Relaxed structures from a DFT study of Mn on Mo's site beside a vacancy of Te in free-standing monolayer 2H-MoTe2

They can include metastable forms and reference structures, such as a clean host or a free molecule. Learned potentials proposed many of the starting structures, and made any amorphous part.

A slab (MnMo35Te71, charge +2, net moment 3 μB), relaxed in r2SCAN+rVV10:
107
Lattice="21.2375 0 0 -10.6187 18.3922 0 0 0 20" pbc="T T F"
Te -1.788 5.174 8.122
Te -8.748 17.303 8.1
Te 3.571 2.076 8.191
Te 7.097 2.065 8.236
Te 10.616 2.059 8.25
Te 14.14 2.062 8.237
Te 17.651 2.057 8.171
Te 1.794 5.151 8.166
Te -7.052 14.27 8.219
Te -3.529 14.301 8.248
Te 7.052 14.268 8.218
Te 10.619 14.275 8.215
Te 8.759 17.311 8.151
Te -5.269 17.369 8.217
Te -1.76 17.379 8.247
Te 1.759 17.378 8.248
Te 5.261 17.356 8.197
Te 5.307 5.129 8.276
Te 8.851 5.125 8.262
Te 12.387 5.125 8.261
Te 15.931 5.131 8.263
Te -3.55 8.188 8.257
Te 0.003 8.159 8.294
Te 3.552 8.185 8.254
Te 7.085 8.18 8.258
Te 10.618 8.177 8.264
Te 14.152 8.183 8.251
Te -5.304 11.232 8.26
Te -1.767 11.241 8.251
Te 1.768 11.239 8.255
Te 5.304 11.228 8.262
Te 8.844 11.228 8.254
Te 12.392 11.226 8.25
Te -0.001 14.303 8.254
Te 3.531 14.298 8.254
Te -0.021 1.949 8.63
Mn 10.669 17.921 9.836
Mo 3.559 0.03 9.974
Mo 7.081 0.023 10.034
Mo 10.619 0.018 10.047
Mo 14.17 0.011 10.03
Mo 17.626 0.029 9.975
Mo 5.315 3.054 10.04
Mo 12.387 3.072 10.049
Mo 15.934 3.063 10.027
Mo 1.869 3.212 9.98
Mo 19.323 3.266 9.954
Mo -0.008 6.016 10.029
Mo -3.479 6.124 10.047
Mo 10.622 12.261 10.038
Mo 14.156 12.26 10.047
Mo -8.829 15.32 9.992
Mo -5.318 15.334 10.028
Mo -1.77 15.336 10.046
Mo 1.768 15.335 10.047
Mo 5.322 15.341 10.03
Mo 8.827 15.298 9.999
Mo 8.849 3.075 10.052
Mo 3.491 6.141 10.059
Mo 7.084 6.149 10.062
Mo 10.619 6.138 10.062
Mo 14.163 6.152 10.056
Mo -1.792 9.204 10.053
Mo 1.798 9.201 10.057
Mo 5.318 9.186 10.063
Mo 8.848 9.199 10.062
Mo 12.391 9.196 10.06
Mo 15.915 9.189 10.059
Mo -3.534 12.262 10.052
Mo -0.001 12.257 10.055
Mo 3.537 12.259 10.056
Mo 7.078 12.261 10.05
Te 8.881 17.445 11.711
Te 3.499 2.053 11.808
Te 7.081 2.05 11.848
Te 14.167 2.051 11.835
Te 17.748 2.054 11.809
Te 5.299 5.111 11.829
Te 15.947 5.11 11.822
Te 0.001 8.132 11.803
Te -5.31 11.245 11.848
Te 8.853 11.248 11.85
Te 12.386 11.246 11.85
Te -7.086 14.318 11.829
Te -3.547 14.318 11.837
Te -0.001 14.312 11.845
Te 3.547 14.317 11.836
Te 7.084 14.316 11.837
Te 10.623 14.326 11.804
Te -8.873 17.427 11.756
Te -5.322 17.391 11.809
Te -1.774 17.384 11.839
Te 1.776 17.385 11.836
Te 5.311 17.382 11.827
Te 10.62 2.053 11.852
Te -1.75 5.096 11.9
Te 1.748 5.096 11.885
Te 8.85 5.114 11.858
Te 12.394 5.115 11.853
Te -3.542 8.171 11.85
Te 3.543 8.178 11.864
Te 7.085 8.181 11.87
Te 10.62 8.179 11.861
Te 14.154 8.181 11.868
Te -1.77 11.241 11.858
Te 1.768 11.241 11.858
Te 5.31 11.243 11.853

A slab (MnMo35Te71, charge +2, net moment 1 μB), relaxed in r2SCAN+rVV10:
107
Lattice="21.2375 0 0 -10.6187 18.3922 0 0 0 20" pbc="T T F"
Te -1.797 5.155 8.148
Te 1.797 5.156 8.147
Te -8.745 17.302 8.107
Te 8.746 17.302 8.112
Te 3.58 2.069 8.166
Te 7.097 2.064 8.222
Te 10.62 2.06 8.234
Te 14.143 2.064 8.225
Te 17.657 2.068 8.168
Te 8.852 5.125 8.244
Te 12.388 5.125 8.246
Te -3.55 8.184 8.245
Te 3.551 8.185 8.243
Te 7.085 8.181 8.239
Te 10.62 8.179 8.249
Te 14.154 8.18 8.24
Te -5.301 11.227 8.247
Te -1.765 11.233 8.242
Te 1.766 11.233 8.241
Te 5.303 11.228 8.247
Te 8.845 11.228 8.233
Te 12.394 11.228 8.233
Te -7.044 14.263 8.194
Te -3.527 14.295 8.235
Te 0.001 14.299 8.241
Te 3.529 14.296 8.236
Te 7.046 14.264 8.195
Te 10.619 14.282 8.208
Te -5.263 17.361 8.194
Te -1.758 17.377 8.231
Te 1.76 17.377 8.231
Te 5.264 17.361 8.195
Te 5.305 5.132 8.261
Te 15.933 5.131 8.264
Te 0 8.148 8.29
Te -0.001 1.942 8.709
Mn 10.623 17.884 9.831
Mo 3.589 0.036 9.961
Mo 7.079 0.017 10.016
Mo 10.62 0.017 10.031
Mo 14.16 0.016 10.018
Mo 17.645 0.036 9.964
Mo 5.311 3.056 10.024
Mo 8.85 3.075 10.035
Mo 12.388 3.074 10.036
Mo 15.928 3.056 10.027
Mo 1.919 3.235 9.976
Mo 19.318 3.236 9.978
Mo 0.001 6.008 10.029
Mo -3.486 6.138 10.049
Mo 3.488 6.139 10.046
Mo 10.619 6.137 10.045
Mo 7.084 6.151 10.045
Mo 14.155 6.151 10.047
Mo -1.795 9.196 10.048
Mo 1.797 9.197 10.047
Mo 5.32 9.186 10.047
Mo 8.846 9.2 10.043
Mo 12.393 9.2 10.044
Mo 15.919 9.186 10.048
Mo -7.079 12.262 10.031
Mo -3.532 12.257 10.04
Mo 0.001 12.253 10.043
Mo 3.534 12.257 10.04
Mo 7.079 12.262 10.031
Mo 10.62 12.257 10.019
Mo -8.804 15.307 9.978
Mo -5.319 15.329 10.011
Mo -1.768 15.334 10.031
Mo 1.77 15.335 10.031
Mo 5.321 15.331 10.013
Mo 8.805 15.305 9.979
Te -8.863 17.422 11.725
Te 8.867 17.424 11.723
Te 3.516 2.045 11.808
Te 7.083 2.05 11.828
Te 14.155 2.049 11.829
Te 17.723 2.044 11.812
Te 10.619 2.053 11.836
Te 5.303 5.112 11.813
Te 8.85 5.114 11.841
Te 12.388 5.115 11.842
Te 15.936 5.112 11.815
Te 0.001 8.129 11.797
Te 10.619 8.181 11.841
Te -5.311 11.244 11.834
Te -1.768 11.24 11.847
Te 1.769 11.239 11.846
Te 5.312 11.243 11.834
Te 8.854 11.249 11.832
Te 12.385 11.249 11.833
Te -7.078 14.311 11.821
Te -3.545 14.315 11.82
Te 0.001 14.311 11.829
Te 3.547 14.315 11.82
Te 7.08 14.31 11.823
Te 10.62 14.331 11.775
Te -5.313 17.382 11.799
Te -1.773 17.383 11.822
Te 1.773 17.383 11.823
Te 5.313 17.381 11.803
Te -1.76 5.099 11.893
Te 1.763 5.098 11.891
Te -3.546 8.18 11.852
Te 3.548 8.18 11.85
Te 7.087 8.182 11.854
Te 14.151 8.182 11.855

A slab (MnMo35Te71, charge +2, net moment 5 μB), relaxed in r2SCAN+rVV10:
107
Lattice="21.2375 0 0 -10.6187 18.3922 0 0 0 20" pbc="T T F"
Te -1.789 5.167 8.123
Te 1.79 5.164 8.127
Te -8.73 17.303 8.114
Te 8.728 17.301 8.113
Te 3.578 2.056 8.165
Te 7.093 2.063 8.225
Te 10.619 2.059 8.221
Te 14.146 2.063 8.225
Te 17.661 2.055 8.165
Te 5.304 5.133 8.242
Te 8.85 5.124 8.242
Te 12.388 5.124 8.242
Te 15.934 5.133 8.241
Te -3.55 8.185 8.242
Te 3.55 8.185 8.242
Te 7.085 8.18 8.236
Te 10.619 8.177 8.239
Te 14.153 8.18 8.235
Te -5.303 11.229 8.237
Te -1.766 11.239 8.235
Te 1.766 11.239 8.235
Te 5.302 11.228 8.237
Te 8.844 11.225 8.234
Te 12.393 11.225 8.234
Te -7.047 14.262 8.195
Te -3.528 14.296 8.237
Te 0 14.301 8.23
Te 3.528 14.296 8.236
Te 7.045 14.261 8.195
Te 10.618 14.278 8.194
Te -5.252 17.353 8.173
Te -1.756 17.378 8.228
Te 1.757 17.377 8.228
Te 5.252 17.352 8.173
Te 0 8.163 8.271
Te 0 1.935 8.665
Mn 10.616 17.857 9.818
Mo 3.63 0.022 9.959
Mo 7.072 0.004 10.012
Mo 10.619 0.026 10.027
Mo 14.167 0.004 10.012
Mo 17.607 0.019 9.959
Mo 5.3 3.074 10.014
Mo 8.858 3.071 10.029
Mo 12.381 3.07 10.029
Mo 15.939 3.074 10.014
Mo 1.904 3.256 9.957
Mo 19.334 3.26 9.955
Mo -0.001 6.032 10.016
Mo -3.489 6.125 10.035
Mo 3.49 6.125 10.036
Mo 7.073 6.147 10.038
Mo 10.619 6.143 10.04
Mo 14.166 6.147 10.038
Mo -1.788 9.201 10.038
Mo 1.788 9.201 10.038
Mo 5.322 9.192 10.042
Mo 8.85 9.193 10.04
Mo 12.388 9.193 10.04
Mo 15.915 9.193 10.042
Mo -7.074 12.257 10.029
Mo -3.537 12.253 10.035
Mo 0 12.261 10.036
Mo 3.537 12.253 10.035
Mo 7.073 12.257 10.029
Mo 10.619 12.263 10.018
Mo -8.817 15.294 9.976
Mo -5.322 15.341 10.009
Mo -1.762 15.334 10.027
Mo 1.762 15.333 10.027
Mo 5.321 15.34 10.009
Mo 8.815 15.293 9.977
Te -8.857 17.43 11.705
Te 8.855 17.428 11.706
Te 3.506 2.045 11.791
Te 17.737 2.045 11.79
Te 7.075 2.051 11.812
Te 10.62 2.054 11.838
Te 14.165 2.052 11.812
Te 5.296 5.114 11.814
Te 8.848 5.114 11.832
Te 12.391 5.114 11.832
Te 15.943 5.113 11.814
Te 0 8.138 11.794
Te -3.544 8.175 11.834
Te 3.543 8.175 11.835
Te 7.085 8.179 11.847
Te 10.619 8.178 11.843
Te 14.153 8.179 11.847
Te -5.31 11.242 11.836
Te -1.768 11.241 11.839
Te 1.767 11.241 11.839
Te 5.309 11.241 11.836
Te 8.852 11.245 11.827
Te 12.385 11.245 11.827
Te -7.08 14.31 11.816
Te -3.546 14.315 11.812
Te 0 14.311 11.831
Te 3.545 14.314 11.813
Te 7.079 14.309 11.817
Te 10.618 14.327 11.784
Te -5.301 17.376 11.814
Te -1.77 17.384 11.817
Te 1.771 17.384 11.817
Te 5.3 17.375 11.815
Te -1.751 5.102 11.887
Te 1.752 5.102 11.885

A slab (MnMo35Te71, charge +2, net moment 5 μB), relaxed in r2SCAN+rVV10:
107
Lattice="21.2375 0 0 -10.6187 18.3922 0 0 0 20" pbc="T T F"
Te 3.616 2.029 8.121
Te 17.647 2.026 8.107
Te -1.766 5.117 8.079
Te 1.781 5.139 8.104
Te 7.115 2.051 8.205
Te 10.62 2.051 8.19
Te 14.144 2.057 8.222
Te 5.301 5.13 8.242
Te 8.852 5.126 8.205
Te 12.376 5.127 8.208
Te 15.923 5.127 8.208
Te -3.553 8.166 8.215
Te 3.553 8.202 8.187
Te 7.085 8.192 8.198
Te 10.611 8.19 8.196
Te 14.142 8.188 8.195
Te -5.309 11.237 8.2
Te -1.769 11.227 8.196
Te 1.763 11.24 8.198
Te 5.302 11.243 8.201
Te 8.843 11.249 8.203
Te 12.383 11.247 8.211
Te -7.067 14.294 8.188
Te -3.535 14.296 8.216
Te -0.003 14.295 8.201
Te 3.527 14.3 8.21
Te 7.052 14.288 8.185
Te 10.611 14.323 8.213
Te -8.787 17.401 8.211
Te -5.263 17.359 8.186
Te -1.755 17.37 8.202
Te 1.757 17.371 8.204
Te 5.259 17.356 8.182
Te 8.759 17.389 8.201
Te 0.009 8.131 8.257
Mo 10.621 0.018 10.002
Mo 3.663 0.065 10
Mo 17.557 0.079 9.999
Te 0.002 1.938 9.997
Mo 5.327 3.039 10.001
Mo 8.875 3.075 10.002
Mo 12.365 3.075 10.002
Mo 15.957 3.083 10.001
Mo 2.177 3.316 10
Mo 19.046 3.334 10
Mo -0.02 5.985 10
Mo -3.495 6.082 10.001
Mo 14.164 6.148 10.002
Mo 3.476 6.18 10.001
Mo 7.09 6.16 10.003
Mo 10.614 6.16 10.003
Mo -1.787 9.191 10.001
Mo 1.807 9.204 10.002
Mo 5.315 9.205 10.002
Mo 8.851 9.21 10.003
Mo 12.377 9.194 10.003
Mo 15.903 9.198 10.002
Mo -3.536 12.24 10.002
Mo -7.069 12.264 10.002
Mo -0.006 12.25 10.002
Mo 3.531 12.256 10.002
Mo 7.065 12.263 10.002
Mo 10.608 12.277 10.002
Mo -8.81 15.311 10
Mo -5.321 15.331 10.001
Mo -1.758 15.327 10.002
Mo 1.757 15.326 10.002
Mo 5.31 15.332 10.001
Mo 8.787 15.309 10
Mn 10.591 17.719 9.997
Mo -3.522 18.389 10.001
Mo 3.537 18.382 10.001
Te 0.009 8.13 11.745
Te 7.114 2.05 11.798
Te 10.62 2.051 11.815
Te 14.145 2.057 11.78
Te 5.3 5.129 11.761
Te 8.852 5.125 11.801
Te 12.377 5.127 11.797
Te 15.924 5.127 11.795
Te -3.553 8.165 11.788
Te 3.553 8.201 11.816
Te 7.085 8.192 11.807
Te 10.611 8.191 11.809
Te 14.143 8.188 11.81
Te -5.309 11.237 11.804
Te -1.769 11.227 11.807
Te 1.763 11.239 11.806
Te 5.302 11.243 11.803
Te 12.383 11.248 11.793
Te 8.843 11.25 11.801
Te -7.068 14.295 11.814
Te -3.536 14.296 11.787
Te -0.003 14.296 11.803
Te 3.528 14.301 11.793
Te 7.053 14.29 11.816
Te 10.61 14.325 11.788
Te -8.789 17.403 11.787
Te -5.265 17.36 11.815
Te -1.755 17.37 11.801
Te 1.758 17.371 11.799
Te 5.261 17.357 11.819
Te 8.76 17.391 11.796
Te 3.615 2.028 11.879
Te 17.648 2.026 11.892
Te -1.765 5.116 11.921
Te 1.781 5.138 11.897

A slab (MnMo35Te71, net moment 1 μB), relaxed in r2SCAN+rVV10:
107
Lattice="21.2375 0 0 -10.6187 18.3922 0 0 0 20" pbc="T T F"
Te 3.622 2.034 8.103
Te 17.643 2.024 8.12
Te -1.773 5.13 8.097
Te 1.78 5.122 8.113
Te 7.124 2.044 8.19
Te 10.621 2.049 8.22
Te 14.126 2.046 8.185
Te 8.851 5.122 8.192
Te 12.386 5.121 8.197
Te -3.547 8.198 8.18
Te 3.542 8.206 8.168
Te 7.079 8.184 8.194
Te 10.616 8.188 8.226
Te 14.153 8.186 8.192
Te -5.309 11.247 8.227
Te -1.767 11.239 8.189
Te 1.76 11.243 8.189
Te 5.297 11.237 8.225
Te 8.844 11.253 8.197
Te 12.386 11.257 8.201
Te -7.06 14.306 8.172
Te -3.533 14.307 8.204
Te -0.003 14.299 8.219
Te 3.523 14.3 8.198
Te 7.038 14.283 8.173
Te -8.819 17.425 8.213
Te -5.276 17.376 8.233
Te -1.751 17.366 8.188
Te 1.758 17.367 8.194
Te 5.266 17.362 8.221
Te 8.764 17.37 8.172
Te 5.282 5.117 8.288
Te 15.948 5.113 8.272
Te 0.004 8.128 8.288
Te 10.615 14.344 8.258
Mo 7.145 0.012 10.001
Mo 14.115 0.017 10
Mo 3.605 0.109 10.001
Mo 17.633 0.055 10.001
Te 0.013 1.904 10
Mo 5.339 2.974 10
Mo 15.903 2.985 10
Mo 8.85 3.091 10
Mo 12.399 3.081 10
Mo 2.189 3.277 10
Mo 19.072 3.301 10
Mo -0.008 5.959 10
Mo 10.617 6.121 10
Mo -3.446 6.191 10
Mo 3.43 6.224 10
Mo 7.118 6.165 10
Mo 14.13 6.162 10
Mo -1.822 9.219 10
Mo 1.829 9.225 10
Mo 5.3 9.174 10
Mo 8.826 9.223 10
Mo 12.406 9.22 10
Mo 15.925 9.179 10
Mo -0.004 12.238 10
Mo -7.092 12.291 10.001
Mo -3.511 12.269 10.001
Mo 3.507 12.27 10
Mo 7.079 12.274 10
Mo 10.611 12.255 10.001
Mo -8.753 15.346 10.001
Mo -5.316 15.3 10.001
Mo -1.774 15.341 10.001
Mo 1.776 15.335 10
Mo 5.298 15.297 10
Mo 8.731 15.328 10
Mn 10.559 17.685 10.002
Mo 0.002 18.373 10
Te 5.282 5.117 11.713
Te 15.948 5.113 11.728
Te 0.004 8.128 11.712
Te 10.615 14.344 11.744
Te 7.124 2.045 11.811
Te 10.621 2.049 11.78
Te 14.126 2.046 11.815
Te 8.851 5.122 11.809
Te 12.386 5.121 11.803
Te -3.547 8.198 11.82
Te 3.542 8.206 11.832
Te 7.079 8.184 11.807
Te 10.616 8.188 11.775
Te 14.153 8.186 11.808
Te -5.309 11.246 11.774
Te -1.767 11.239 11.812
Te 1.76 11.243 11.812
Te 5.297 11.237 11.776
Te 8.844 11.253 11.804
Te 12.385 11.257 11.8
Te -7.06 14.306 11.83
Te -3.533 14.306 11.798
Te -0.002 14.299 11.782
Te 3.523 14.3 11.803
Te 7.038 14.283 11.828
Te -8.818 17.424 11.79
Te -5.275 17.376 11.77
Te -1.75 17.366 11.813
Te 1.758 17.367 11.807
Te 5.265 17.362 11.779
Te 8.762 17.369 11.831
Te 3.621 2.035 11.898
Te 17.643 2.024 11.881
Te -1.774 5.131 11.903
Te 1.78 5.122 11.887

A slab (MnMo35Te71, net moment 3 μB), relaxed in r2SCAN+rVV10:
107
Lattice="21.2375 0 0 -10.6187 18.3922 0 0 0 20" pbc="T T F"
Te 3.622 2.032 8.106
Te 17.643 2.028 8.105
Te -1.767 5.122 8.098
Te 1.784 5.127 8.108
Te 7.121 2.047 8.188
Te 14.121 2.041 8.171
Te 10.62 2.051 8.221
Te 8.85 5.125 8.19
Te 12.388 5.121 8.197
Te -3.544 8.194 8.176
Te 3.542 8.208 8.167
Te 7.08 8.188 8.192
Te 10.617 8.192 8.23
Te 14.155 8.185 8.187
Te -5.309 11.243 8.234
Te -1.767 11.238 8.185
Te 1.757 11.241 8.187
Te 5.296 11.239 8.229
Te 8.844 11.26 8.194
Te 12.384 11.261 8.198
Te -7.052 14.302 8.161
Te -3.531 14.305 8.201
Te -0.005 14.299 8.219
Te 3.516 14.299 8.193
Te 7.027 14.283 8.162
Te -8.818 17.422 8.209
Te -5.279 17.373 8.233
Te -1.756 17.368 8.188
Te 1.757 17.368 8.195
Te 5.268 17.362 8.224
Te 8.767 17.373 8.173
Te 5.284 5.12 8.287
Te 15.954 5.102 8.289
Te 0.002 8.126 8.293
Te 10.611 14.362 8.278
Mo 7.139 0.015 10
Mo 14.117 0.027 9.999
Mo 3.601 0.104 10.001
Mo 17.628 0.071 10
Te 0.009 1.93 10.006
Mo 15.892 2.948 10
Mo 5.341 2.98 10.001
Mo 8.848 3.094 10
Mo 12.407 3.077 9.999
Mo 2.192 3.29 10.001
Mo 19.05 3.291 10
Mo -0.005 5.951 10
Mo 10.616 6.119 10
Mo -3.42 6.193 10
Mo 3.432 6.227 10.001
Mo 7.119 6.169 10
Mo 14.126 6.168 10
Mo -1.827 9.222 10
Mo 1.83 9.226 10
Mo 5.301 9.172 10
Mo 8.823 9.23 10
Mo 12.415 9.224 10
Mo 15.926 9.165 10
Mo -0.006 12.235 10
Mo -7.098 12.297 10
Mo -3.505 12.27 10
Mo 3.5 12.273 10
Mo 7.082 12.283 10
Mo 10.61 12.251 10
Mo -5.313 15.292 10
Mo -1.777 15.342 9.999
Mo 1.775 15.333 9.999
Mo 5.289 15.288 10
Mo 8.691 15.339 10
Mo -8.719 15.354 10.001
Mn 10.562 17.714 10.001
Mo -0.001 18.375 9.999
Te 5.284 5.121 11.714
Te 15.954 5.102 11.711
Te 0.002 8.126 11.707
Te 10.611 14.362 11.723
Te 7.122 2.047 11.812
Te 14.121 2.04 11.828
Te 10.62 2.051 11.778
Te 8.851 5.125 11.809
Te 12.388 5.12 11.803
Te -3.544 8.195 11.824
Te 3.542 8.209 11.834
Te 7.08 8.188 11.808
Te 10.617 8.192 11.77
Te 14.155 8.185 11.813
Te -5.309 11.243 11.766
Te -1.767 11.238 11.814
Te 1.757 11.242 11.813
Te 5.296 11.239 11.771
Te 8.843 11.26 11.806
Te 12.384 11.261 11.802
Te -7.052 14.302 11.839
Te -3.53 14.305 11.799
Te -0.005 14.299 11.779
Te 3.516 14.299 11.806
Te 7.026 14.283 11.838
Te -8.817 17.422 11.793
Te -5.278 17.373 11.767
Te -1.755 17.368 11.811
Te 1.757 17.368 11.803
Te 5.267 17.362 11.775
Te 8.766 17.373 11.828
Te 3.623 2.033 11.896
Te 17.642 2.028 11.894
Te -1.768 5.122 11.902
Te 1.784 5.128 11.893

A slab (MnMo35Te71, net moment 5 μB), relaxed in r2SCAN+rVV10:
107
Lattice="21.2375 0 0 -10.6187 18.3922 0 0 0 20" pbc="T T F"
Te 3.587 2.01 8.148
Te 17.642 2.025 8.138
Te -1.776 5.148 8.101
Te 1.771 5.163 8.096
Te 7.101 2.042 8.195
Te 10.614 2.048 8.208
Te 14.13 2.047 8.201
Te 8.84 5.113 8.201
Te 12.381 5.115 8.201
Te -3.549 8.207 8.183
Te 3.545 8.22 8.175
Te 7.076 8.181 8.198
Te 10.611 8.176 8.215
Te 14.151 8.181 8.199
Te -5.304 11.24 8.213
Te -1.764 11.249 8.193
Te 5.303 11.246 8.213
Te 8.843 11.243 8.205
Te 12.387 11.24 8.205
Te 1.765 11.255 8.192
Te -7.061 14.286 8.188
Te -3.532 14.303 8.208
Te 0.001 14.307 8.209
Te 3.535 14.31 8.208
Te 7.062 14.294 8.185
Te 10.619 14.308 8.218
Te -8.783 17.367 8.185
Te -5.264 17.351 8.193
Te -1.758 17.369 8.2
Te 1.758 17.372 8.198
Te 5.27 17.362 8.195
Te 8.799 17.385 8.211
Te 5.271 5.118 8.269
Te 15.946 5.124 8.257
Te 0.001 8.149 8.279
Mo 3.637 0.002 10
Mo 14.134 -0.001 10
Mo 17.601 0.04 10
Te 0.011 1.884 9.999
Mo 5.326 2.999 10
Mo 15.911 3.02 10
Mo 8.848 3.071 10.001
Mo 12.378 3.075 10.001
Mo 2.139 3.347 10
Mo 19.103 3.32 10
Mo -0.007 5.995 10
Mo 10.612 6.124 10.001
Mo -3.465 6.199 10
Mo 3.441 6.228 10
Mo 7.093 6.155 10.001
Mo 14.134 6.152 10.001
Mo -1.818 9.228 10.001
Mo 1.822 9.235 10.001
Mo 5.307 9.196 10.001
Mo 8.834 9.207 10.001
Mo 12.39 9.204 10.001
Mo 15.924 9.191 10.001
Mo -7.078 12.262 10.001
Mo -3.522 12.263 10.001
Mo 0.001 12.258 10.001
Mo 3.524 12.271 10.001
Mo 7.075 12.271 10.001
Mo 10.616 12.26 10.001
Mo -8.802 15.298 10
Mo -5.311 15.315 10
Mo -1.766 15.333 10.001
Mo 1.768 15.338 10.001
Mo 5.317 15.327 10
Mo 8.802 15.298 10
Mn 10.652 17.691 10
Mo -3.513 18.39 10.001
Mo 0.001 18.39 10.001
Te 5.27 5.118 11.732
Te 15.947 5.124 11.744
Te 0.001 8.149 11.722
Te 7.1 2.041 11.806
Te 10.614 2.048 11.793
Te 14.131 2.047 11.8
Te 8.84 5.113 11.8
Te 12.381 5.115 11.801
Te -3.548 8.207 11.818
Te 3.545 8.22 11.826
Te 7.075 8.181 11.804
Te 10.611 8.177 11.786
Te 14.151 8.181 11.803
Te -5.304 11.24 11.788
Te -1.764 11.249 11.809
Te 5.303 11.247 11.789
Te 8.843 11.243 11.797
Te 12.387 11.24 11.797
Te 1.765 11.255 11.809
Te -7.061 14.287 11.812
Te -3.532 14.303 11.794
Te 0.001 14.307 11.792
Te 3.536 14.311 11.793
Te 7.063 14.295 11.815
Te 10.619 14.309 11.782
Te -8.783 17.368 11.815
Te -5.265 17.352 11.808
Te -1.758 17.369 11.802
Te 1.758 17.372 11.803
Te 5.271 17.363 11.805
Te 8.8 17.385 11.788
Te 3.587 2.01 11.852
Te 17.643 2.025 11.862
Te -1.776 5.148 11.899
Te 1.771 5.162 11.904

A slab (MnMo35Te71, net moment 1 μB), relaxed in r2SCAN+rVV10:
107
Lattice="21.2375 0 0 -10.6187 18.3922 0 0 0 20" pbc="T T F"
Te -1.775 5.165 8.13
Te 3.578 2.062 8.172
Te 7.096 2.052 8.245
Te 14.142 2.051 8.245
Te 17.667 2.055 8.164
Te 1.787 5.144 8.167
Te -7.05 14.283 8.224
Te 7.044 14.274 8.22
Te -8.8 17.333 8.169
Te 8.785 17.32 8.156
Te -5.281 17.366 8.231
Te 5.277 17.363 8.235
Te 10.619 2.052 8.273
Te 5.307 5.121 8.278
Te 8.851 5.118 8.271
Te 12.389 5.116 8.27
Te 15.937 5.119 8.273
Te -3.545 8.193 8.251
Te 0.003 8.177 8.28
Te 3.546 8.185 8.255
Te 7.082 8.179 8.267
Te 10.62 8.177 8.284
Te 14.158 8.179 8.265
Te -5.305 11.239 8.277
Te -1.767 11.248 8.256
Te 1.767 11.245 8.259
Te 5.303 11.232 8.278
Te 8.846 11.235 8.264
Te 12.394 11.236 8.265
Te -3.53 14.305 8.261
Te -0.001 14.306 8.27
Te 3.526 14.3 8.258
Te 10.621 14.298 8.252
Te -1.76 17.374 8.255
Te 1.76 17.373 8.255
Te 0.001 1.975 8.401
Mo 1.843 3.153 9.937
Mo 19.378 3.195 9.927
Mn 10.597 18.112 9.862
Mo 3.569 0.045 9.986
Mo 7.089 0.009 10.041
Mo 14.149 0.011 10.043
Mo 17.68 0.026 9.991
Mo 5.309 3.043 10.032
Mo 15.938 3.038 10.027
Mo -3.481 6.141 10.032
Mo -0.004 6.059 10.015
Mo 3.489 6.142 10.046
Mo 10.619 12.258 10.05
Mo -8.798 15.324 10.011
Mo -5.317 15.326 10.041
Mo 5.311 15.319 10.038
Mo 8.793 15.315 10.008
Mo 10.619 0 10.059
Mo 8.842 3.072 10.061
Mo 12.398 3.071 10.061
Mo 7.085 6.146 10.065
Mo 10.621 6.127 10.071
Mo 14.157 6.143 10.061
Mo -1.788 9.211 10.051
Mo 1.792 9.208 10.055
Mo 5.31 9.183 10.067
Mo 8.84 9.204 10.07
Mo 12.399 9.203 10.069
Mo 15.927 9.187 10.064
Mo -7.082 12.277 10.059
Mo -3.527 12.267 10.061
Mo -0.001 12.256 10.061
Mo 3.527 12.266 10.061
Mo 7.081 12.271 10.057
Mo -1.771 15.338 10.057
Mo 1.772 15.336 10.057
Te 8.886 17.433 11.744
Te -8.907 17.465 11.729
Te 7.066 2.045 11.847
Te 14.179 2.047 11.846
Te 3.476 2.067 11.805
Te 17.776 2.05 11.8
Te 1.727 5.06 11.84
Te 5.284 5.1 11.818
Te 15.964 5.099 11.811
Te 0 8.138 11.802
Te -3.529 8.162 11.85
Te -5.307 11.244 11.848
Te 5.307 11.242 11.848
Te -3.546 14.318 11.846
Te -0.001 14.31 11.848
Te 3.543 14.315 11.848
Te 10.618 14.346 11.795
Te -5.329 17.392 11.815
Te 5.324 17.383 11.813
Te 10.62 2.048 11.851
Te -1.729 5.068 11.853
Te 8.844 5.11 11.863
Te 12.4 5.11 11.862
Te 3.531 8.163 11.859
Te 7.077 8.176 11.87
Te 10.621 8.179 11.858
Te 14.164 8.173 11.867
Te -1.768 11.238 11.86
Te 1.767 11.239 11.861
Te 8.851 11.254 11.857
Te 12.388 11.254 11.857
Te -7.08 14.327 11.853
Te 7.075 14.319 11.85
Te -1.776 17.381 11.851
Te 1.775 17.379 11.851
